Relaxed structures: Pa-3 PtP2(100) on P63/mmc WSe2(0001)

3 cells of PtP2(100) on 10 of WSe2(0001), with [010] along [1-100]; the film is strained by +0.0% and −3.8% in the plane and +0.9% along its normal. The learned potential PET-MAD placed the film on the substrate, for up to three pairs of terminations. DFT then relaxed up to 6 Å on each side of the interface, with the rest of the substrate held and the rest of the film rigid, and the same atoms of each slab alone.

The interface (96 P, 48 Pt, 80 Se and 40 W atoms), relaxed in r2SCAN+rVV10:
264
Lattice="0 5.7146 0 -16.4966 0 0 0 0 60.48" pbc="T T F"
Se -14.841 0.946 6.544
Se -11.541 0.946 6.544
Se -8.242 0.946 6.544
Se -4.942 0.946 6.544
Se -1.643 0.946 6.544
Se -16.49 3.803 6.544
Se -13.191 3.803 6.544
Se -9.892 3.803 6.544
Se -6.592 3.803 6.544
Se -3.293 3.803 6.544
W -16.493 1.898 8.208
W -13.194 1.898 8.208
W -9.894 1.898 8.208
W -6.595 1.898 8.208
W -3.296 1.898 8.208
W -14.843 4.755 8.208
W -11.544 4.755 8.208
W -8.245 4.755 8.208
W -4.945 4.755 8.208
W -1.646 4.755 8.208
Se -14.843 0.945 9.868
Se -11.544 0.945 9.868
Se -8.245 0.945 9.868
Se -4.945 0.945 9.868
Se -1.646 0.945 9.868
Se -16.493 3.803 9.868
Se -13.193 3.803 9.868
Se -9.894 3.803 9.868
Se -6.595 3.803 9.868
Se -3.296 3.803 9.868
Se -13.197 1.905 13.184
Se -9.898 1.905 13.184
Se -6.599 1.905 13.184
Se -3.299 1.905 13.184
Se 0 1.905 13.184
Se -14.847 4.762 13.184
Se -11.548 4.762 13.184
Se -8.248 4.762 13.184
Se -4.949 4.762 13.184
Se -1.65 4.762 13.184
W -14.847 0.952 14.851
W -11.548 0.952 14.851
W -8.248 0.952 14.851
W -4.949 0.952 14.851
W -1.65 0.952 14.851
W -13.197 3.81 14.851
W -9.898 3.81 14.851
W -6.599 3.81 14.851
W -3.299 3.81 14.851
W 0 3.81 14.851
Se -13.197 1.905 16.517
Se -9.898 1.905 16.517
Se -6.599 1.905 16.517
Se -3.299 1.905 16.517
Se 0 1.905 16.517
Se -14.847 4.762 16.517
Se -11.548 4.762 16.517
Se -8.248 4.762 16.517
Se -4.949 4.762 16.517
Se -1.65 4.762 16.517
Se -14.847 0.952 19.726
Se -11.548 0.952 19.726
Se -8.248 0.952 19.726
Se -4.949 0.952 19.726
Se -1.65 0.952 19.726
Se -13.197 3.81 19.726
Se -9.898 3.81 19.726
Se -6.599 3.81 19.726
Se -3.299 3.81 19.726
Se 0 3.81 19.726
W -13.197 1.905 21.392
W -9.898 1.905 21.392
W -6.599 1.905 21.392
W -3.299 1.905 21.392
W 0 1.905 21.392
W -14.847 4.762 21.392
W -11.548 4.762 21.392
W -8.248 4.762 21.392
W -4.949 4.762 21.392
W -1.65 4.762 21.392
Se -14.847 0.952 23.058
Se -11.548 0.952 23.058
Se -8.248 0.952 23.058
Se -4.949 0.952 23.058
Se -1.65 0.952 23.058
Se -13.197 3.81 23.058
Se -9.898 3.81 23.058
Se -6.599 3.81 23.058
Se -3.299 3.81 23.058
Se 0 3.81 23.058
Se -16.485 1.896 26.24
Se -13.185 1.905 26.25
Se -9.891 1.892 26.233
Se -6.584 1.899 26.233
Se -3.295 1.9 26.237
Se -8.238 4.741 26.231
Se -1.642 4.749 26.235
Se -14.833 4.76 26.247
Se -11.537 4.756 26.244
Se -4.939 4.758 26.244
W -14.834 0.946 27.913
W -11.533 0.942 27.909
W -8.234 0.932 27.886
W -4.942 0.946 27.908
W -1.649 0.937 27.895
W -16.488 3.805 27.904
W -13.182 3.813 27.914
W -9.887 3.797 27.903
W -6.589 3.802 27.904
W -3.291 3.804 27.906
Se -9.865 1.881 29.549
Se -0.006 1.894 29.548
Se -13.179 1.912 29.569
Se -6.601 1.898 29.56
Se -3.289 1.896 29.561
Se -8.239 4.749 29.572
Se -1.639 4.748 29.576
Se -14.841 4.758 29.587
Se -11.525 4.753 29.589
Se -4.944 4.757 29.585
P -13.412 0.753 32.685
P -7.909 0.78 32.662
P -2.395 0.775 32.692
P -16.133 2.277 32.734
P -10.671 2.304 32.686
P -5.145 2.286 32.673
Pt -11.325 0.135 33.431
Pt -5.824 0.131 33.42
Pt -0.32 0.121 33.447
Pt -8.576 2.93 33.424
Pt -3.071 2.928 33.442
Pt -14.065 2.926 33.452
P -11.889 3.586 33.916
P -6.393 3.575 33.893
P -0.894 3.579 33.921
P -14.633 5.185 33.923
P -9.14 5.2 33.89
P -3.643 5.195 33.905
P -11.97 0.732 35.544
P -6.472 0.73 35.535
P -9.22 2.322 35.538
P -3.724 2.32 35.549
P -0.975 0.729 35.555
P -14.72 2.317 35.558
Pt -14.126 0.088 36.196
Pt -8.626 0.091 36.181
Pt -3.131 0.089 36.19
Pt -11.376 2.964 36.191
Pt -5.879 2.962 36.182
Pt -0.382 2.962 36.198
P -13.535 3.595 36.842
P -8.04 3.595 36.833
P -2.543 3.596 36.84
P -16.287 5.169 36.842
P -10.787 5.173 36.835
P -5.293 5.171 36.833
P -13.55 0.731 38.43
P -8.051 0.731 38.43
P -2.552 0.731 38.43
P -16.3 2.32 38.428
P -10.801 2.32 38.428
P -5.302 2.32 38.428
Pt -11.387 0.095 39.076
Pt -5.888 0.095 39.076
Pt -0.389 0.095 39.076
Pt -14.136 2.953 39.075
Pt -8.638 2.953 39.075
Pt -3.139 2.953 39.075
P -11.972 3.583 39.72
P -6.473 3.583 39.72
P -0.974 3.583 39.72
P -14.723 5.176 39.722
P -9.224 5.176 39.722
P -3.725 5.176 39.722
P -11.971 0.726 41.31
P -6.473 0.726 41.31
P -0.974 0.726 41.31
P -14.724 2.317 41.31
P -9.225 2.317 41.31
P -3.726 2.317 41.31
Pt -14.135 0.094 41.958
Pt -8.636 0.094 41.958
Pt -3.137 0.094 41.958
Pt -11.389 2.951 41.955
Pt -5.89 2.951 41.955
Pt -0.391 2.951 41.955
P -13.55 3.586 42.603
P -8.052 3.586 42.603
P -2.553 3.586 42.603
P -16.3 5.177 42.605
P -10.801 5.177 42.605
P -5.302 5.177 42.605
P -13.55 0.731 44.193
P -8.051 0.731 44.193
P -2.552 0.731 44.193
P -16.3 2.32 44.191
P -10.801 2.32 44.191
P -5.302 2.32 44.191
Pt -11.387 0.095 44.839
Pt -5.888 0.095 44.839
Pt -0.389 0.095 44.839
Pt -14.136 2.953 44.838
Pt -8.638 2.953 44.838
Pt -3.139 2.953 44.838
P -11.972 3.583 45.483
P -6.473 3.583 45.483
P -0.974 3.583 45.483
P -14.723 5.176 45.485
P -9.224 5.176 45.485
P -3.725 5.176 45.485
P -11.971 0.726 47.073
P -6.473 0.726 47.073
P -0.974 0.726 47.073
P -14.724 2.317 47.073
P -9.225 2.317 47.073
P -3.726 2.317 47.073
Pt -14.135 0.094 47.721
Pt -8.636 0.094 47.721
Pt -3.137 0.094 47.721
Pt -11.389 2.951 47.718
Pt -5.89 2.951 47.718
Pt -0.391 2.951 47.718
P -13.55 3.586 48.366
P -8.052 3.586 48.366
P -2.553 3.586 48.366
P -16.3 5.177 48.368
P -10.801 5.177 48.368
P -5.302 5.177 48.368
P -13.549 0.741 49.956
P -8.05 0.741 49.956
P -2.552 0.741 49.956
P -16.296 2.306 49.953
P -10.797 2.306 49.953
P -5.298 2.306 49.953
Pt -11.398 0.099 50.583
Pt -5.899 0.099 50.583
Pt -0.4 0.099 50.583
Pt -14.146 2.949 50.582
Pt -8.647 2.949 50.582
Pt -3.148 2.949 50.582
P -11.988 3.592 51.221
P -6.489 3.592 51.221
P -0.99 3.592 51.221
P -14.738 5.17 51.225
P -9.239 5.17 51.225
P -3.74 5.17 51.225
P -11.977 0.733 52.9
P -6.478 0.733 52.9
P -0.979 0.733 52.9
P -14.728 2.324 52.9
P -9.229 2.324 52.9
P -3.73 2.324 52.9
Pt -14.157 0.057 53.379
Pt -8.658 0.057 53.379
Pt -3.159 0.057 53.379
Pt -11.411 2.998 53.376
Pt -5.912 2.998 53.376
Pt -0.413 2.998 53.376
P -13.508 3.642 54.109
P -8.009 3.642 54.109
P -2.51 3.642 54.109
P -16.256 5.129 54.107
P -10.757 5.129 54.107
P -5.258 5.129 54.107

The strained slab of Pa-3 PtP2(100) alone (96 P and 48 Pt atoms), relaxed in r2SCAN+rVV10:
144
Lattice="0 5.7146 0 -16.4966 0 0 0 0 34.56" pbc="T T F"
P -13.39 0.723 6.539
P -7.891 0.723 6.539
P -2.392 0.723 6.539
P -16.139 2.262 6.539
P -10.641 2.262 6.539
P -5.142 2.262 6.539
Pt -11.306 0.095 7.319
Pt -5.808 0.095 7.319
Pt -0.309 0.095 7.319
Pt -14.056 2.889 7.318
Pt -8.557 2.889 7.318
Pt -3.058 2.889 7.318
P -11.866 3.534 7.793
P -6.367 3.534 7.793
P -0.868 3.534 7.793
P -14.615 5.166 7.793
P -9.116 5.166 7.793
P -3.617 5.166 7.793
P -11.93 0.694 9.429
P -6.431 0.694 9.429
P -0.932 0.694 9.429
P -14.679 2.29 9.429
P -9.18 2.29 9.429
P -3.681 2.29 9.429
Pt -14.085 0.057 10.073
Pt -8.586 0.057 10.073
Pt -3.087 0.057 10.073
Pt -11.335 2.926 10.072
Pt -5.836 2.926 10.072
Pt -0.337 2.926 10.072
P -13.495 3.563 10.722
P -7.996 3.563 10.722
P -2.497 3.563 10.722
P -16.244 5.136 10.723
P -10.746 5.136 10.723
P -5.247 5.136 10.723
P -13.504 0.698 12.314
P -8.005 0.698 12.314
P -2.506 0.698 12.314
P -16.254 2.287 12.312
P -10.755 2.287 12.312
P -5.256 2.287 12.312
Pt -11.34 0.061 12.96
Pt -5.841 0.061 12.96
Pt -0.343 0.061 12.96
Pt -14.09 2.92 12.959
Pt -8.591 2.92 12.959
Pt -3.092 2.92 12.959
P -11.925 3.55 13.604
P -6.427 3.55 13.604
P -0.928 3.55 13.604
P -14.677 5.143 13.606
P -9.178 5.143 13.606
P -3.679 5.143 13.606
P -11.925 0.692 15.194
P -6.426 0.692 15.194
P -0.927 0.692 15.194
P -14.678 2.284 15.194
P -9.179 2.284 15.194
P -3.68 2.284 15.194
Pt -14.089 0.06 15.842
Pt -8.59 0.06 15.842
Pt -3.091 0.06 15.842
Pt -11.343 2.918 15.839
Pt -5.844 2.918 15.839
Pt -0.345 2.918 15.839
P -13.504 3.553 16.487
P -8.005 3.553 16.487
P -2.506 3.553 16.487
P -16.254 5.144 16.488
P -10.755 5.144 16.488
P -5.256 5.144 16.488
P -13.504 0.698 18.077
P -8.005 0.698 18.077
P -2.506 0.698 18.077
P -16.254 2.287 18.075
P -10.755 2.287 18.075
P -5.256 2.287 18.075
Pt -11.34 0.061 18.722
Pt -5.841 0.061 18.722
Pt -0.343 0.061 18.722
Pt -14.09 2.92 18.722
Pt -8.591 2.92 18.722
Pt -3.092 2.92 18.722
P -11.925 3.55 19.367
P -6.427 3.55 19.367
P -0.928 3.55 19.367
P -14.677 5.143 19.368
P -9.178 5.143 19.368
P -3.679 5.143 19.368
P -11.925 0.692 20.957
P -6.426 0.692 20.957
P -0.927 0.692 20.957
P -14.678 2.284 20.957
P -9.179 2.284 20.957
P -3.68 2.284 20.957
Pt -14.089 0.06 21.605
Pt -8.59 0.06 21.605
Pt -3.091 0.06 21.605
Pt -11.343 2.918 21.602
Pt -5.844 2.918 21.602
Pt -0.345 2.918 21.602
P -13.504 3.553 22.25
P -8.005 3.553 22.25
P -2.506 3.553 22.25
P -16.254 5.144 22.251
P -10.755 5.144 22.251
P -5.256 5.144 22.251
P -13.503 0.708 23.84
P -8.004 0.708 23.84
P -2.505 0.708 23.84
P -16.25 2.272 23.836
P -10.751 2.272 23.836
P -5.252 2.272 23.836
Pt -11.351 0.066 24.466
Pt -5.852 0.066 24.466
Pt -0.353 0.066 24.466
Pt -14.1 2.915 24.465
Pt -8.601 2.915 24.465
Pt -3.102 2.915 24.465
P -11.941 3.559 25.104
P -6.442 3.559 25.104
P -0.944 3.559 25.104
P -14.692 5.136 25.108
P -9.193 5.136 25.108
P -3.694 5.136 25.108
P -11.93 0.699 26.783
P -6.431 0.699 26.783
P -0.932 0.699 26.783
P -14.682 2.29 26.783
P -9.183 2.29 26.783
P -3.684 2.29 26.783
Pt -14.11 0.024 27.262
Pt -8.611 0.024 27.262
Pt -3.113 0.024 27.262
Pt -11.365 2.964 27.259
Pt -5.866 2.964 27.259
Pt -0.367 2.964 27.259
P -13.462 3.608 27.992
P -7.963 3.608 27.992
P -2.464 3.608 27.992
P -16.21 5.096 27.99
P -10.711 5.096 27.99
P -5.212 5.096 27.99
